Relaxed structures: P21/m ZrSe3(001) on R-3c Ba3W2O9(11-23)

6 cells of ZrSe3(001) on 1 of Ba3W2O9(11-23), with [010] along [01-1-1]; the film is strained by +0.7% and −2.8% in the plane and +1.0% along its normal. The learned potential PET-MAD placed the film on the substrate, for up to three pairs of terminations. DFT then relaxed up to 6 Å on each side of the interface, with the rest of the substrate held and the rest of the film rigid, and the same atoms of each slab alone.

The interface (36 Ba, 108 O, 108 Se, 24 W and 36 Zr atoms), relaxed in r2SCAN+rVV10:
312
Lattice="7.4355 0 0 -0.5753 16.0933 0 0 0 64" pbc="T T F"
O 3.877 14.626 7.34
O 1.088 14.012 8.211
W 2.544 15.011 8.441
O 2.795 0.661 8.556
O 3.672 3.433 8.62
O 4.86 6.156 8.815
Ba 5.936 13.717 8.88
O -0.318 11.528 9.04
O 4.727 10.418 9.437
W 4.267 4.713 9.693
O 7.195 0.211 9.822
Ba 1.237 2.838 9.75
O 0.395 9.067 9.765
O 2.369 5.433 9.924
Ba 3.358 8.235 10.003
O 3.258 14.51 10.014
O 5.875 3.955 10.208
W 6.401 10.197 10.159
Ba 1.838 12.053 10.371
Ba 4.689 1.318 10.508
Ba 7 6.663 10.544
O 5.688 8.723 11.22
O 3.372 3.56 11.343
O 0.39 14.213 11.347
O 2.017 0.727 11.458
O 4.351 5.903 11.47
W -0.159 15.944 11.472
O 6.909 11.175 11.614
O 0.88 4.427 11.98
W 2.47 5.317 11.99
O 1.944 7.062 12.059
O 2.905 9.931 12.085
O 5.44 15.367 12.126
O 6.988 1.618 12.156
O 4.106 12.485 12.163
Ba 5.589 3.981 13.113
O 4.508 1.24 13.208
O 6.708 6.639 13.295
Ba 0.4 9.363 13.275
W 3.611 11.142 13.252
Ba 2.697 14.683 13.275
O 1.713 11.994 13.361
Ba 6.447 13.122 13.607
O 0.011 15.846 13.573
W 6.114 0.565 13.728
O 3.057 5.018 13.68
Ba 1.824 2.372 13.756
Ba 4.181 7.733 13.801
O 5.177 10.406 13.779
O 2.722 10.131 14.844
O 3.723 12.479 14.844
O 5.044 15.319 14.845
O 6.742 1.835 14.855
O 1.504 7.246 14.944
O 0.4 4.629 14.954
W -0.087 6.376 14.968
W 1.813 11.905 15.428
O 1.326 13.652 15.443
O 2.994 0.354 15.542
O 0.222 11.036 15.452
O 4.117 2.962 15.551
O 5.439 5.803 15.553
O 6.44 8.151 15.553
Ba 2.722 5.148 16.628
O 3.939 7.838 16.597
Ba 4.986 10.553 16.595
Ba -0.118 15.929 16.628
W 3.63 1.622 16.671
O 6.137 13.223 16.696
O 1.721 2.436 16.759
O 0.005 6.337 17.044
W 5.531 7.151 17.131
O 2.449 11.643 17.106
O 5.222 0.935 17.205
Ba 6.439 3.625 17.174
Ba 1.269 8.937 17.174
Ba 3.6 14.313 17.207
O 2.722 0.622 18.25
O 3.723 2.97 18.25
O 5.044 5.811 18.251
O 6.167 8.419 18.261
O -0.176 11.214 18.36
W 6.773 12.961 18.374
O 0.929 13.831 18.351
W 1.813 2.397 18.834
O 1.326 4.144 18.849
O 0.222 1.527 18.858
O 2.419 6.938 18.948
O 3.542 9.547 18.957
O 4.863 12.387 18.959
O 5.864 14.736 18.959
Ba 4.986 1.044 20.001
Ba -0.118 6.42 20.034
Ba 2.147 11.733 20.034
O 3.364 14.422 20.003
O 6.137 3.715 20.102
W 3.055 8.206 20.077
O 1.145 9.021 20.165
O 6.865 12.921 20.45
O 2.449 2.134 20.512
W 4.956 13.736 20.537
Ba 3.6 4.805 20.613
O 4.647 7.519 20.611
Ba 5.864 10.209 20.58
Ba 0.693 15.522 20.58
O 2.147 7.206 21.656
O 3.148 9.555 21.656
O 4.469 12.395 21.657
O 5.592 15.004 21.667
O 7.26 1.705 21.766
W 6.773 3.452 21.78
O 0.929 4.322 21.756
W 1.238 8.981 22.24
O 7.082 8.111 22.264
O 0.751 10.728 22.255
O 3.542 0.038 22.363
O 4.863 2.879 22.365
O 5.864 5.227 22.365
O 1.844 13.523 22.354
O 3.383 4.974 23.417
Ba 4.429 7.636 23.398
Ba 6.756 12.995 23.436
Ba 2.143 2.2 23.494
O 5.527 10.355 23.525
W 2.49 14.784 23.471
O 0.575 15.589 23.593
O 6.861 3.401 23.862
W 4.945 4.227 23.946
O 1.87 8.705 23.919
Ba 5.886 0.69 23.986
Ba 0.702 5.997 23.986
O 4.085 14.087 23.989
Ba 2.982 11.378 24.085
O 4.436 2.904 25.048
O 1.597 13.733 25.037
O 5.617 5.477 25.082
O 6.633 8.321 25.145
O 2.583 16.078 25.064
W 6.109 10.063 25.215
O 0.269 10.939 25.237
O 1.826 4.06 25.622
O 4.239 9.461 25.747
O 6.555 14.629 25.695
W 0.715 15.5 25.683
O 0.792 1.151 25.756
O 5.221 11.803 25.884
O 3.001 6.716 26.224
Ba 1.56 8.74 26.694
Ba 3.839 14.012 26.689
O 5.469 0.828 26.776
Ba 6.711 3.547 26.872
W 2.246 5.136 26.998
O 0.607 6.185 27.018
O 2.721 11.386 26.983
Ba 5.314 7.159 27.286
O 6.219 9.926 27.301
O 1.355 15.174 27.344
W 4.33 10.649 27.522
Ba -0.096 12.566 27.514
O 3.953 4.668 27.586
Ba 2.799 1.86 27.768
O 1.468 4.104 28.308
W 6.139 0.452 28.391
O 3.753 9.223 28.43
O 5.763 14.77 28.43
O 0.154 1.471 28.575
O 4.886 11.935 28.613
O 4.773 1.044 29.359
Se 6.536 5.145 31.224
Se 2.543 8.17 31.235
Se 6.268 8.155 31.214
Se 2.386 13.538 31.191
Se 2.761 2.825 31.25
Se 6.488 2.804 31.327
Se 2.809 5.166 31.285
Se 2.6 10.517 31.288
Se 6.332 10.504 31.263
Se 6.114 13.512 31.31
Se 2.382 15.88 31.379
Se 6.17 15.857 31.392
Zr 0.93 3.986 32.918
Zr 4.645 3.982 32.916
Zr 0.725 9.316 32.914
Zr 4.436 9.323 32.901
Zr 4.258 14.669 32.936
Zr 0.556 14.65 32.967
Se 1.026 1.281 33.912
Se 4.739 1.279 33.904
Se 0.826 6.649 33.9
Se 4.546 6.652 33.897
Se 0.641 11.989 33.907
Se 4.353 11.997 33.899
Se 2.788 3.958 34.923
Se 6.502 3.968 34.922
Se 2.589 9.321 34.915
Se 6.298 9.321 34.91
Se 2.414 14.675 34.946
Se 6.111 14.684 34.944
Zr 2.88 1.276 35.902
Zr 6.598 1.276 35.902
Zr 2.688 6.641 35.902
Zr 6.406 6.641 35.902
Zr 2.497 12.005 35.902
Zr 6.214 12.005 35.902
Se 1.051 0.109 37.547
Se 4.769 0.109 37.547
Se 0.859 5.473 37.547
Se 4.577 5.473 37.547
Se 0.668 10.838 37.547
Se 4.385 10.838 37.547
Se 0.991 2.437 37.566
Se 4.708 2.437 37.566
Se 0.799 7.801 37.566
Se 4.517 7.801 37.566
Se 0.607 13.166 37.566
Se 4.325 13.166 37.566
Se 2.913 0.984 40.844
Se 6.631 0.984 40.844
Se 2.759 4.017 40.82
Se 6.477 4.017 40.82
Se 2.722 6.348 40.844
Se 6.439 6.348 40.844
Se 2.567 9.382 40.82
Se 6.285 9.382 40.82
Se 2.53 11.712 40.844
Se 6.248 11.712 40.844
Se 2.375 14.746 40.82
Se 6.093 14.746 40.82
Zr 0.881 5.179 42.485
Zr 4.599 5.179 42.485
Zr 0.689 10.543 42.485
Zr 4.407 10.543 42.485
Zr 0.497 15.908 42.485
Zr 4.215 15.908 42.485
Se 0.977 2.497 43.463
Se 4.695 2.497 43.463
Se 0.785 7.862 43.463
Se 4.503 7.862 43.463
Se 0.594 13.226 43.463
Se 4.312 13.226 43.463
Se 2.74 5.179 44.488
Se 6.458 5.179 44.488
Se 2.549 10.543 44.488
Se 6.267 10.543 44.488
Se 2.357 15.908 44.488
Se 6.075 15.908 44.488
Zr 2.836 2.498 45.465
Zr 6.554 2.498 45.465
Zr 2.645 7.862 45.465
Zr 6.362 7.862 45.465
Zr 2.453 13.227 45.465
Zr 6.171 13.227 45.465
Se 1.007 1.33 47.109
Se 4.725 1.33 47.109
Se 0.947 3.659 47.129
Se 4.665 3.659 47.129
Se 0.816 6.695 47.109
Se 4.533 6.695 47.109
Se 0.755 9.023 47.129
Se 4.473 9.023 47.129
Se 0.624 12.059 47.109
Se 4.342 12.059 47.109
Se 0.564 14.387 47.129
Se 4.281 14.387 47.129
Se 2.87 2.205 50.406
Se 6.588 2.205 50.406
Se 2.715 5.239 50.382
Se 6.433 5.239 50.382
Se 2.678 7.57 50.406
Se 6.396 7.57 50.406
Se 2.523 10.604 50.382
Se 6.241 10.604 50.382
Se 2.486 12.934 50.406
Se 6.204 12.934 50.406
Se 2.332 15.968 50.382
Se 6.049 15.968 50.382
Zr 1.029 1.036 52.048
Zr 4.747 1.036 52.048
Zr 0.837 6.401 52.048
Zr 4.555 6.401 52.048
Zr 0.645 11.765 52.048
Zr 4.363 11.765 52.048
Se 0.933 3.718 53.037
Se 4.65 3.718 53.037
Se 0.741 9.082 53.037
Se 4.458 9.082 53.037
Se 0.549 14.447 53.037
Se 4.267 14.447 53.037
Se 2.889 1.039 54.04
Se 6.607 1.039 54.04
Se 2.697 6.403 54.04
Se 6.415 6.403 54.04
Se 2.505 11.768 54.04
Se 6.223 11.768 54.04
Zr 2.789 3.721 55.035
Zr 6.506 3.721 55.035
Zr 2.597 9.086 55.035
Zr 6.315 9.086 55.035
Zr 2.405 14.45 55.035
Zr 6.123 14.45 55.035
Se 0.946 2.548 56.681
Se 4.664 2.548 56.681
Se 0.915 4.891 56.68
Se 4.633 4.891 56.68
Se 0.754 7.912 56.681
Se 4.472 7.912 56.681
Se 0.724 10.256 56.68
Se 4.441 10.256 56.68
Se 0.563 13.277 56.681
Se 4.28 13.277 56.681
Se 0.532 15.62 56.68
Se 4.25 15.62 56.68

The strained slab of P21/m ZrSe3(001) alone (108 Se and 36 Zr atoms), relaxed in r2SCAN+rVV10:
144
Lattice="7.4355 0 0 -0.5753 16.0933 0 0 0 40.32" pbc="T T F"
Se 2.766 2.792 7.461
Se 6.483 2.788 7.465
Se 2.801 5.139 7.469
Se 6.519 5.136 7.464
Se 2.573 8.156 7.461
Se 6.291 8.152 7.465
Se 2.609 10.504 7.468
Se 6.327 10.5 7.464
Se 2.381 13.52 7.461
Se 6.099 13.517 7.466
Se 2.417 15.868 7.469
Se 6.134 15.865 7.464
Zr 0.925 3.962 9.111
Zr 4.642 3.962 9.111
Zr 0.733 9.326 9.112
Zr 4.45 9.326 9.111
Zr 0.541 14.691 9.112
Zr 4.258 14.691 9.111
Se 1.02 1.28 10.092
Se 4.738 1.28 10.092
Se 0.828 6.644 10.092
Se 4.546 6.645 10.092
Se 0.636 12.009 10.092
Se 4.354 12.009 10.092
Se 2.783 3.962 11.114
Se 6.501 3.962 11.114
Se 2.592 9.326 11.114
Se 6.309 9.326 11.114
Se 2.399 14.69 11.114
Se 6.117 14.691 11.114
Zr 2.879 1.28 12.091
Zr 6.597 1.28 12.091
Zr 2.687 6.644 12.091
Zr 6.405 6.644 12.091
Zr 2.496 12.009 12.091
Zr 6.213 12.009 12.091
Se 1.05 0.112 13.736
Se 4.768 0.112 13.736
Se 0.858 5.477 13.736
Se 4.576 5.477 13.736
Se 0.667 10.841 13.736
Se 4.384 10.841 13.736
Se 0.99 2.44 13.755
Se 4.707 2.44 13.755
Se 0.798 7.805 13.755
Se 4.516 7.805 13.755
Se 0.606 13.169 13.755
Se 4.324 13.169 13.755
Se 2.913 0.987 17.033
Se 6.63 0.987 17.033
Se 2.758 4.021 17.009
Se 6.476 4.021 17.009
Se 2.721 6.351 17.033
Se 6.439 6.351 17.033
Se 2.566 9.385 17.009
Se 6.284 9.385 17.009
Se 2.529 11.716 17.033
Se 6.247 11.716 17.033
Se 2.374 14.75 17.009
Se 6.092 14.75 17.009
Zr 0.88 5.182 18.674
Zr 4.598 5.182 18.674
Zr 0.688 10.547 18.674
Zr 4.406 10.547 18.674
Zr 0.497 15.911 18.674
Zr 4.214 15.911 18.674
Se 0.976 2.501 19.652
Se 4.694 2.501 19.652
Se 0.785 7.865 19.652
Se 4.502 7.865 19.652
Se 0.593 13.23 19.652
Se 4.311 13.23 19.652
Se 2.74 5.183 20.677
Se 6.457 5.183 20.677
Se 2.548 10.547 20.677
Se 6.266 10.547 20.677
Se 2.356 15.911 20.677
Se 6.074 15.911 20.677
Zr 2.835 2.502 21.653
Zr 6.553 2.502 21.653
Zr 2.644 7.866 21.653
Zr 6.361 7.866 21.653
Zr 2.452 13.23 21.653
Zr 6.17 13.23 21.653
Se 1.006 1.334 23.298
Se 4.724 1.334 23.298
Se 0.946 3.662 23.318
Se 4.664 3.662 23.318
Se 0.815 6.698 23.298
Se 4.533 6.698 23.298
Se 0.754 9.027 23.318
Se 4.472 9.027 23.318
Se 0.623 12.063 23.298
Se 4.341 12.063 23.298
Se 0.563 14.391 23.318
Se 4.28 14.391 23.318
Se 2.869 2.209 26.595
Se 6.587 2.209 26.595
Se 2.714 5.243 26.571
Se 6.432 5.243 26.571
Se 2.677 7.573 26.595
Se 6.395 7.573 26.595
Se 2.522 10.607 26.571
Se 6.24 10.607 26.571
Se 2.485 12.938 26.595
Se 6.203 12.938 26.595
Se 2.331 15.971 26.571
Se 6.049 15.971 26.571
Zr 1.028 1.04 28.237
Zr 4.746 1.04 28.237
Zr 0.836 6.404 28.237
Zr 4.554 6.404 28.237
Zr 0.644 11.768 28.237
Zr 4.362 11.768 28.237
Se 0.932 3.722 29.226
Se 4.649 3.722 29.226
Se 0.74 9.086 29.226
Se 4.458 9.086 29.226
Se 0.548 14.45 29.226
Se 4.266 14.45 29.226
Se 2.888 1.042 30.229
Se 6.606 1.042 30.229
Se 2.696 6.407 30.229
Se 6.414 6.407 30.229
Se 2.505 11.771 30.229
Se 6.222 11.771 30.229
Zr 2.788 3.725 31.223
Zr 6.506 3.725 31.223
Zr 2.596 9.089 31.223
Zr 6.314 9.089 31.223
Zr 2.404 14.454 31.223
Zr 6.122 14.454 31.223
Se 0.945 2.551 32.87
Se 4.663 2.551 32.87
Se 0.915 4.895 32.869
Se 4.632 4.895 32.869
Se 0.753 7.916 32.87
Se 4.471 7.916 32.87
Se 0.723 10.259 32.869
Se 4.441 10.259 32.869
Se 0.562 13.28 32.87
Se 4.279 13.28 32.87
Se 0.531 15.624 32.869
Se 4.249 15.624 32.869
